Relaxed surfaces of Li3Mg2Al7Te8Sb4 (P1)

Miller indices refer to the conventional cell with roughly a = 8.6 Å, b = 11.8 Å, c = 7.2 Å, alpha = 90.0°, beta = 90.0°, gamma = 79.5°. A slab's termination, or an adsorbate's site, needn't be the most stable one. Unless it was free, the lattice is the bulk crystal's, which may come from another functional.

A (010) slab (7 Al, 3 Li, 2 Mg, 4 Sb and 8 Te atoms), relaxed in r2SCAN+rVV10 with the first 8 atoms held:
24
Lattice="7.1925 0 0 0.0012 8.6849 0 0 0 23.3109" pbc="T T F"
Sb 2.54 2.172 11.059
Al 7.044 2.18 11.117
Sb 2.548 6.532 11.101
Al 7.094 6.512 11.091
Al 3.401 4.369 12.324
Sb 6.104 4.36 12.335
Sb 6.111 8.675 12.338
Al 3.405 8.675 12.367
Te 2.9 0.138 6.952
Te 2.849 4.236 7.031
Li 0.308 0.04 7.47
Mg 0.327 4.318 7.946
Al 3.413 2.126 8.506
Mg 3.461 6.584 8.463
Te 6.126 2.081 8.628
Te 6.279 6.613 8.583
Te 2.549 0.03 14.837
Al 7.09 0.005 14.822
Te 2.552 4.322 14.804
Al 7.095 4.348 14.818
Li 3.745 2.184 15.849
Li 3.75 6.511 15.755
Te 6.414 2.179 16.2
Te 6.413 6.517 16.198
